Relaxed structures: Pnma GeSe(100) on I-42d CuPN2(100)

2 cells of GeSe(100) on 1 of CuPN2(100), with [001] along [010]; the film is strained by +1.3% and −2.6% in the plane and +0.7% along its normal. The learned potential PET-MAD placed the film on the substrate, for up to three pairs of terminations. DFT then relaxed up to 6 Å on each side of the interface, with the rest of the substrate held and the rest of the film rigid, and the same atoms of each slab alone.

The interface (16 Cu, 20 Ge, 32 N, 16 P and 20 Se atoms), relaxed in r2SCAN+rVV10:
104
Lattice="4.45 0 0 0 7.6672 0 0 0 57.6" pbc="T T F"
P 0.564 3.765 6.795
Cu 3.818 0.855 7.428
N 3.849 2.812 7.419
N 1.563 0.782 7.815
N 0.882 5.031 7.833
Cu 2.503 3.93 8.151
N 3.415 6.768 8.326
Cu 0.781 2.259 8.78
P 0.062 5.788 9.014
P 2.212 7.639 9.04
N 1.161 6.663 9.894
N 3.718 4.751 10.053
N 2.987 0.949 10.165
N 1.139 2.889 10.542
Cu 0.006 0.046 11.207
P 2.256 1.918 11.221
P 4.449 3.833 11.199
Cu 2.282 5.669 11.224
N 3.347 2.889 11.998
N 1.489 0.958 12.335
N 0.736 4.792 12.335
N 3.337 6.709 12.712
P 2.225 0 13.448
Cu 0 1.917 13.448
Cu 2.225 3.834 13.448
P 0 5.75 13.448
N 1.113 6.709 14.183
N 2.961 0.958 14.56
N 3.714 4.792 14.56
N 1.113 2.875 14.937
Cu 0 0 15.673
P 2.225 1.917 15.673
P 0 3.834 15.673
Cu 2.225 5.75 15.673
N 3.337 2.875 16.408
N 1.489 0.958 16.785
N 0.736 4.792 16.785
N 3.337 6.709 17.162
P 2.225 0 17.898
Cu 0 1.917 17.898
Cu 2.225 3.834 17.898
P 0 5.75 17.898
N 1.113 6.709 18.634
N 2.961 0.958 19.01
N 3.714 4.792 19.01
N 1.108 2.879 19.384
Cu 0.012 0.014 20.109
P 2.22 1.916 20.123
P 4.449 3.842 20.135
Cu 2.215 5.737 20.13
N 3.33 2.876 20.872
N 1.484 0.951 21.226
N 0.734 4.792 21.254
N 3.352 6.731 21.549
Cu 4.423 1.861 22.33
P 2.222 7.639 22.336
Cu 2.243 3.865 22.37
P 4.438 5.785 22.364
N 1.123 6.708 23.081
N 3.009 0.866 23.463
N 3.615 4.916 23.461
N 1.142 2.785 23.671
P 2.336 1.993 24.415
Ge 4.245 3.617 24.631
Cu 2.246 5.828 24.596
Ge 3.831 6.827 26.117
Se 1.162 1.131 26.306
Se 1.005 4.901 26.341
Se 3.459 3.018 28.533
Se 3.456 6.842 28.615
Ge 1.828 1.157 28.839
Ge 1.919 4.794 29.179
Ge 0.586 3.05 31.532
Ge 0.586 6.883 31.532
Se 3.343 1.125 31.782
Se 3.343 4.958 31.782
Se 1.117 3.041 34.038
Se 1.117 6.875 34.038
Ge 2.809 1.13 34.29
Ge 2.809 4.964 34.29
Ge 3.819 3.024 37.025
Ge 3.819 6.858 37.025
Se 1.06 1.115 37.275
Se 1.06 4.949 37.275
Se 3.286 3.031 39.53
Se 3.286 6.865 39.53
Ge 1.594 1.106 39.779
Ge 1.594 4.94 39.779
Ge 0.586 3.05 42.513
Ge 0.586 6.883 42.513
Se 3.343 1.125 42.763
Se 3.343 4.958 42.763
Se 1.117 3.041 45.018
Se 1.117 6.875 45.018
Ge 2.809 1.13 45.27
Ge 2.809 4.964 45.27
Ge 3.837 3.035 48.141
Ge 3.837 6.869 48.141
Se 1.098 1.117 48.327
Se 1.098 4.951 48.327
Se 3.314 3.032 50.623
Se 3.314 6.865 50.623
Ge 1.6 1.115 50.805
Ge 1.6 4.948 50.805

The strained slab of Pnma GeSe(100) alone (20 Ge and 20 Se atoms), relaxed in r2SCAN+rVV10:
40
Lattice="4.45 0 0 0 7.6672 0 0 0 38.4" pbc="T T F"
Ge 3.764 3.038 6.832
Ge 3.764 6.872 6.832
Se 1.028 1.121 7.004
Se 1.028 4.955 7.004
Se 3.257 3.038 9.302
Se 3.257 6.872 9.302
Ge 1.542 1.121 9.493
Ge 1.542 4.955 9.493
Ge 0.534 3.05 12.335
Ge 0.534 6.884 12.335
Se 3.291 1.126 12.585
Se 3.291 4.959 12.585
Se 1.065 3.042 14.84
Se 1.065 6.875 14.84
Ge 2.757 1.131 15.092
Ge 2.757 4.965 15.092
Ge 3.767 3.025 17.828
Ge 3.767 6.859 17.828
Se 1.008 1.116 18.078
Se 1.008 4.95 18.078
Se 3.234 3.032 20.332
Se 3.234 6.865 20.332
Ge 1.542 1.107 20.582
Ge 1.542 4.941 20.582
Ge 0.534 3.05 23.315
Ge 0.534 6.884 23.315
Se 3.291 1.126 23.565
Se 3.291 4.959 23.565
Se 1.065 3.042 25.82
Se 1.065 6.875 25.82
Ge 2.757 1.131 26.073
Ge 2.757 4.965 26.073
Ge 3.786 3.036 28.943
Ge 3.786 6.87 28.943
Se 1.046 1.118 29.129
Se 1.046 4.952 29.129
Se 3.262 3.033 31.425
Se 3.262 6.866 31.425
Ge 1.548 1.116 31.607
Ge 1.548 4.949 31.607
